Relaxed point defects in YNbO4 (C2/c)

Each is one defect in a periodic cell, named by the atoms that it adds and removes. Nearby atoms may have rearranged, and its site needn't be the most stable one. Unless it was free, the lattice is the bulk crystal's, which may come from another functional.

Ta in place of one Nb atom (Nb9O40TaY10, charge +2), loosely relaxed in r2SCAN:
60
Lattice="7.2411 5.4922 3.7761 7.2411 -5.4922 3.7761 3.2286 5.4922 -7.6013" pbc="T T T"
O 3.954 5.056 -6.513
O 5.583 3.076 -5.205
O 6.051 5.734 -4.897
Y 7.66 3.98 -4.786
Nb 4.193 4.269 -4.802
O 7.476 2.359 -3.197
Y 9.587 1.419 -2.882
O 11.767 5.023 -2.929
Nb 6.048 1.172 -2.846
O 8.016 5.335 -2.775
O 4.592 2.34 -2.601
O 11.675 2.261 -2.556
O 7.96 7.936 -2.515
Ta 9.427 6.854 -2.44
O 9.35 3.148 -1.319
O 6.283 0.359 -1.101
O 10.025 8.383 -1.083
Y 4.4 4.064 -0.964
Nb 7.938 4.312 -0.992
Nb 14.956 4.312 -0.977
O 9.831 5.771 -0.974
Y 7.835 -1.372 -0.924
Y 11.469 4.033 -0.935
O 6.097 5.789 -0.882
O 9.55 0.229 -0.811
O 13.142 5.787 -0.785
O 2.5 0.338 -0.72
O 6.49 3.149 -0.703
O 13.546 3.091 -0.728
O 4.146 2.344 0.614
O 11.184 2.277 0.571
O 11.608 -0.424 0.728
O 15.215 5.165 0.739
O 8.099 5.114 0.752
O 4.661 -0.302 0.885
Nb 9.73 1.142 0.909
Y 13.222 1.408 0.9
Y 6.262 1.506 0.903
Nb 2.712 1.204 0.995
Y 9.787 6.87 1.044
O 7.831 -0.294 1.167
O 8.348 2.368 1.202
O 11.428 5.132 1.157
O 9.545 -2.348 2.484
O 12.999 3.141 2.543
O 5.979 3.264 2.461
O 9.995 0.336 2.651
Y 8.075 4.113 2.761
Nb 8.174 -1.145 2.914
Nb 11.599 4.314 2.916
O 6.581 -2.06 3.227
O 10.138 3.181 3.231
O 6.878 0.952 3.298
O 7.711 1.997 4.007
O 14.967 2.311 4.334
Nb 13.499 1.184 4.667
Y 10.009 1.32 4.717
O 11.65 -0.311 4.865
O 12.058 2.332 5.053
O 13.773 0.465 6.429

Ta in place of one Nb atom (Nb23O96TaY24), loosely relaxed in r2SCAN:
144
Lattice="0.4703 -5.4922 11.3873 -7.0843 10.9844 0.0196 -7.0843 -10.9844 0.0196" pbc="T T T"
O -6.503 -3.172 0.643
O -10.024 2.334 0.648
O -2.938 2.337 0.63
O -6.478 7.825 0.639
O -6.064 -5.825 0.8
O -9.566 -0.344 0.809
O -2.482 -0.344 0.789
O -6.018 5.148 0.8
Y -7.931 -9.572 0.97
Ta -7.931 -4.329 0.971
Y -11.462 -4.072 0.978
Y -4.401 -4.074 0.964
Nb -11.473 1.193 0.982
Nb -4.389 1.193 0.959
Y -7.932 1.413 0.971
Nb -7.932 6.689 0.97
O -9.794 -5.822 1.142
O -6.296 -0.344 1.134
O -9.844 5.148 1.142
O -13.38 -0.344 1.152
O -5.84 -8.648 1.293
O -9.358 -3.171 1.297
O -2.3 -3.159 1.283
O -5.838 2.333 1.294
O -8.171 -7.823 2.544
O -11.711 -2.334 2.549
O -4.631 -2.33 2.533
O -8.174 3.162 2.54
O -7.712 -5.137 2.705
O -11.259 0.345 2.71
O -4.174 0.348 2.692
O -7.718 5.838 2.7
Y -6.082 -6.902 2.87
Nb -9.618 -6.682 2.879
Y -9.617 -1.419 2.867
Y -2.54 -1.413 2.853
Nb -13.163 -1.194 2.881
Nb -6.083 -1.191 2.865
Y -6.084 4.08 2.862
Nb -9.626 4.3 2.872
O -7.988 -10.638 3.034
O -11.52 -5.151 3.039
O -4.45 -5.146 3.025
O -7.988 0.348 3.035
O -3.991 -7.824 3.187
O -7.531 -2.326 3.209
O -0.447 -2.331 3.175
O -3.987 3.164 3.184
O -6.323 -8.653 4.434
O -9.865 -3.164 4.444
O -2.782 -3.16 4.424
O -6.324 2.333 4.433
O -5.867 -11.331 4.593
O -9.406 -5.841 4.608
O -2.327 -5.838 4.584
O -5.866 -0.343 4.597
Nb -7.774 -9.793 4.767
Nb -11.315 -4.3 4.775
Nb -4.232 -4.301 4.757
Y -7.77 -4.078 4.768
Nb -7.774 1.191 4.766
Y -11.315 1.41 4.775
Y -4.233 1.412 4.757
Y -7.776 6.904 4.765
O -6.138 -5.838 4.932
O -9.68 -0.347 4.938
O -2.597 -0.345 4.917
O -6.137 5.148 4.925
O -9.225 -8.651 5.097
O -12.767 -3.162 5.105
O -5.68 -3.16 5.092
O -9.225 2.331 5.099
O -4.474 -7.827 6.328
O -8.017 -2.332 6.34
O -0.932 -2.333 6.316
O -4.474 3.161 6.326
O -7.56 -10.641 6.497
O -11.102 -5.148 6.506
O -4.017 -5.148 6.489
O -7.561 0.345 6.499
Y -2.384 -6.906 6.65
Nb -2.384 -1.194 6.648
Y -5.924 -12.399 6.654
Y -9.465 -6.906 6.676
Nb -5.924 -6.686 6.664
Y -5.925 -1.413 6.66
Nb -9.467 -1.192 6.669
Nb -5.925 4.299 6.658
O -7.831 -5.147 6.832
O -11.374 0.345 6.841
O -4.29 0.345 6.821
O -7.832 5.837 6.83
O -7.375 -7.826 6.99
O -10.918 -2.333 7.001
O -3.834 -2.333 6.982
O -7.375 3.16 6.991
O -9.712 -8.654 8.238
O -13.251 -3.161 8.249
O -6.167 -3.161 8.231
O -9.71 2.331 8.242
O -5.711 -5.84 8.394
O -9.255 -0.345 8.403
O -2.169 -0.347 8.378
O -5.711 5.146 8.39
Nb -0.534 -4.301 8.541
Nb -4.076 -9.794 8.553
Y -7.62 -9.571 8.563
Nb -7.618 -4.301 8.564
Y -11.159 -4.079 8.571
Y -4.078 -4.082 8.554
Nb -4.076 1.191 8.553
Y -7.618 1.412 8.563
O -5.985 -11.333 8.72
O -9.527 -5.835 8.735
O -2.44 -5.839 8.715
O -5.981 -0.345 8.726
O -5.526 -8.656 8.885
O -9.069 -3.16 8.897
O -1.985 -3.161 8.873
O -5.527 2.331 8.884
O -7.862 -7.819 10.12
O -11.406 -2.328 10.145
O -4.316 -2.332 10.123
O -7.861 3.161 10.134
O -3.871 -10.642 10.288
O -7.405 -5.145 10.295
O -0.32 -5.147 10.273
O -3.857 0.345 10.286
Nb -2.229 -6.685 10.446
Y -2.224 -1.411 10.44
Nb -5.774 -12.174 10.45
Y -5.776 -6.912 10.463
Nb -9.309 -6.685 10.466
Y -9.309 -1.411 10.466
Nb -5.767 -1.192 10.457
Y -5.768 4.079 10.455
O -7.677 -10.632 10.624
O -11.218 -5.144 10.637
O -4.133 -5.148 10.618
O -7.675 0.346 10.628
O -7.22 -13.317 10.783
O -10.762 -7.823 10.796
O -3.68 -7.825 10.78
O -7.218 -2.33 10.789

Ta in place of one Nb atom (Nb9O40TaY10, charge +2), loosely relaxed in HSE06:
60
Lattice="7.2411 5.4922 3.7761 7.2411 -5.4922 3.7761 3.2286 5.4922 -7.6013" pbc="T T T"
O 3.955 5.049 -6.512
O 5.575 3.083 -5.215
O 6.054 5.734 -4.901
Y 7.657 3.968 -4.794
Nb 4.19 4.266 -4.811
O 7.469 2.346 -3.206
O 4.365 5.056 -3.06
Y 9.589 1.418 -2.882
O 11.775 5.019 -2.938
Nb 6.052 1.162 -2.849
O 8.017 5.336 -2.762
O 4.605 2.319 -2.589
O 11.687 2.241 -2.55
O 7.948 7.932 -2.492
Ta 9.414 6.854 -2.435
O 9.339 3.17 -1.325
O 6.286 0.365 -1.108
O 10.023 8.396 -1.078
Y 4.399 4.065 -0.969
Nb 7.936 4.324 -0.982
Nb 14.955 4.321 -0.977
O 9.83 5.784 -0.966
Y 7.83 -1.371 -0.92
Y 11.473 4.037 -0.941
O 6.099 5.795 -0.876
O 9.55 0.228 -0.805
O 13.148 5.791 -0.785
O 2.506 0.341 -0.717
O 13.553 3.11 -0.717
O 6.498 3.168 -0.696
O 4.139 2.327 0.608
O 11.174 2.263 0.561
O 15.212 5.165 0.731
O 8.102 5.11 0.754
O 4.661 -0.311 0.877
Nb 9.73 1.131 0.906
Y 13.213 1.41 0.902
Y 6.266 1.508 0.891
Nb 2.716 1.189 0.996
Y 9.789 6.874 1.05
O 7.834 -0.293 1.173
O 8.356 2.351 1.209
O 11.431 5.132 1.157
O 9.539 -2.335 2.475
O 12.987 3.161 2.541
O 5.971 3.273 2.463
O 9.994 0.34 2.645
Y 8.076 4.117 2.76
Nb 8.181 -1.135 2.913
Nb 11.597 4.326 2.909
O 6.59 -2.043 3.225
O 10.148 3.196 3.233
O 6.882 0.965 3.314
O 7.696 1.982 4.004
O 14.954 2.296 4.336
Nb 13.499 1.172 4.671
Y 10.018 1.313 4.713
O 11.651 -0.316 4.868
O 12.066 2.314 5.057
O 13.774 0.468 6.425

Ta in place of one Nb atom (Nb9O40TaY10), loosely relaxed in HSE06:
60
Lattice="7.2411 5.4922 3.7761 7.2411 -5.4922 3.7761 3.2286 5.4922 -7.6013" pbc="T T T"
O 4.023 5.149 -6.485
O 5.675 3.181 -5.099
O 6.143 5.843 -4.935
Y 7.778 4.08 -4.776
Nb 4.234 4.313 -4.757
O 2.796 3.185 -4.411
O 7.524 2.321 -3.207
O 11.049 7.802 -3.212
O 11.491 5.158 -3.055
Nb 6.085 1.186 -2.868
Y 9.626 1.42 -2.879
Ta 9.626 6.646 -2.879
O 7.764 5.162 -2.704
O 11.727 2.321 -2.551
O 4.643 2.314 -2.528
O 8.204 7.803 -2.549
O 9.376 3.179 -1.311
O 6.298 0.346 -1.144
O 9.845 5.85 -1.142
Y 7.939 -1.423 -0.987
Y 4.391 4.078 -0.966
Y 11.473 4.08 -0.982
Nb 7.936 4.31 -0.969
Nb 15.018 4.311 -0.999
O 2.484 0.347 -0.788
O 9.573 0.351 -0.81
O 6.04 5.836 -0.803
O 13.109 5.843 -0.82
O 13.576 3.181 -0.659
O 6.495 3.178 -0.644
O 4.138 2.315 0.596
O 11.227 2.316 0.584
O 11.694 -0.344 0.746
O 15.231 5.149 0.727
O 4.603 -0.349 0.758
O 8.15 5.138 0.756
Nb 2.696 1.185 0.937
Nb 9.785 1.184 0.917
Y 6.24 1.415 0.924
Y 13.339 1.423 0.907
Y 9.783 6.907 0.92
O 7.877 -0.353 1.086
O 11.42 5.143 1.086
O 8.343 2.313 1.254
O 9.529 -2.311 2.485
O 5.988 3.184 2.477
O 13.077 3.175 2.471
O 9.987 0.346 2.648
Nb 8.087 -1.18 2.813
Y 8.085 4.07 2.83
Nb 11.632 4.305 2.81
O 6.182 0.354 2.986
O 10.188 3.176 3.149
O 6.648 -2.314 3.151
O 14.922 2.312 4.365
Nb 13.478 1.185 4.703
Y 9.926 1.422 4.715
O 11.572 -0.344 4.875
O 12.037 2.317 5.037
O 13.695 0.352 6.429

Ta in place of one Nb atom (Nb9O40TaY10, charge +1, atomic moments summing to 0.8 μB), loosely relaxed in HSE06:
60
Lattice="7.2411 5.4922 3.7761 7.2411 -5.4922 3.7761 3.2286 5.4922 -7.6013" pbc="T T T"
O 4.007 5.148 -6.483
O 5.668 3.175 -5.099
O 6.134 5.832 -4.936
Y 7.769 4.071 -4.784
Nb 4.23 4.316 -4.758
O 2.781 3.208 -4.412
O 7.522 2.321 -3.209
O 11.07 7.788 -3.215
O 11.414 5.165 -3.047
Nb 6.078 1.19 -2.871
Y 9.631 1.424 -2.875
Ta 9.774 6.51 -2.938
O 7.807 5.223 -2.707
O 8.234 7.793 -2.561
O 4.644 2.325 -2.536
O 11.737 2.33 -2.535
O 9.371 3.204 -1.314
O 6.3 0.366 -1.143
O 9.839 5.871 -1.139
Y 4.391 4.08 -0.968
Nb 7.932 4.333 -0.969
Nb 15.002 4.337 -0.994
Y 7.932 -1.366 -0.947
Y 11.477 4.064 -0.948
O 2.474 0.349 -0.788
O 9.561 0.382 -0.798
O 6.046 5.843 -0.815
O 13.125 5.826 -0.828
O 6.492 3.195 -0.639
O 13.59 3.171 -0.604
O 4.134 2.327 0.614
O 11.201 2.329 0.603
O 15.237 5.126 0.745
O 4.596 -0.345 0.75
O 11.675 -0.33 0.753
O 8.147 5.144 0.757
Nb 2.697 1.181 0.934
Nb 9.758 1.189 0.936
Y 6.218 1.424 0.907
Y 13.265 1.395 0.889
Y 9.789 6.912 0.922
O 7.879 -0.359 1.078
O 11.428 5.153 1.089
O 8.313 2.314 1.268
O 9.536 -2.331 2.486
O 13.09 3.181 2.459
O 5.947 3.131 2.606
O 9.941 0.326 2.666
Nb 8.094 -1.207 2.78
Y 8.084 4.082 2.834
Nb 11.636 4.299 2.807
O 6.206 0.306 2.938
O 6.659 -2.334 3.136
O 10.187 3.171 3.143
O 14.927 2.318 4.348
Nb 13.486 1.183 4.695
Y 9.968 1.432 4.718
O 11.577 -0.343 4.864
O 12.048 2.325 5.028
O 13.67 0.332 6.419
